Relaxed structures: I4/mmm In(101) on P-4m2 AlInAs2(112) [zincblende (110)]

10 cells of In(101) on 2 of AlInAs2(112), with [10-1] along [1-10]; the film is strained by +1.6% and +0.5% in the plane and −1.6% along its normal. The learned potential PET-MAD placed the film on the substrate, for up to three pairs of terminations. DFT then relaxed up to 6 Å on each side of the interface, with the rest of the substrate held and the rest of the film rigid, and the same atoms of each slab alone.

The strained slab of I4/mmm In(101) alone (In50), relaxed in r2SCAN+rVV10:
50
Lattice="5.8546 0 0 0 16.621 0 0 0 24" pbc="T T F"
In 4.177 1.373 6.715
In 1.25 3.035 6.715
In 4.177 4.697 6.715
In 1.25 6.36 6.715
In 4.177 8.022 6.715
In 1.25 9.684 6.715
In 4.177 11.346 6.715
In 1.25 13.008 6.715
In 4.177 14.67 6.715
In 1.25 16.332 6.715
In 0.246 1.374 9.418
In 3.173 3.036 9.418
In 0.246 4.699 9.418
In 3.173 6.361 9.418
In 0.246 8.023 9.418
In 3.173 9.685 9.418
In 0.246 11.347 9.418
In 3.173 13.009 9.418
In 0.246 14.671 9.418
In 3.173 16.333 9.418
In 2.182 1.38 11.985
In 5.109 3.042 11.985
In 2.182 4.705 11.985
In 5.109 6.367 11.985
In 2.182 8.029 11.985
In 5.109 9.691 11.985
In 2.182 11.353 11.985
In 5.109 13.015 11.985
In 2.182 14.677 11.985
In 5.109 16.339 11.985
In 4.106 1.371 14.566
In 1.179 3.033 14.566
In 4.106 4.695 14.566
In 1.179 6.357 14.566
In 4.106 8.02 14.566
In 1.179 9.682 14.566
In 4.106 11.344 14.566
In 1.179 13.006 14.566
In 4.106 14.668 14.566
In 1.179 16.33 14.566
In 0.177 1.374 17.246
In 3.104 3.036 17.246
In 0.177 4.699 17.246
In 3.104 6.361 17.246
In 0.177 8.023 17.246
In 3.104 9.685 17.246
In 0.177 11.347 17.246
In 3.104 13.009 17.246
In 0.177 14.671 17.246
In 3.104 16.333 17.246
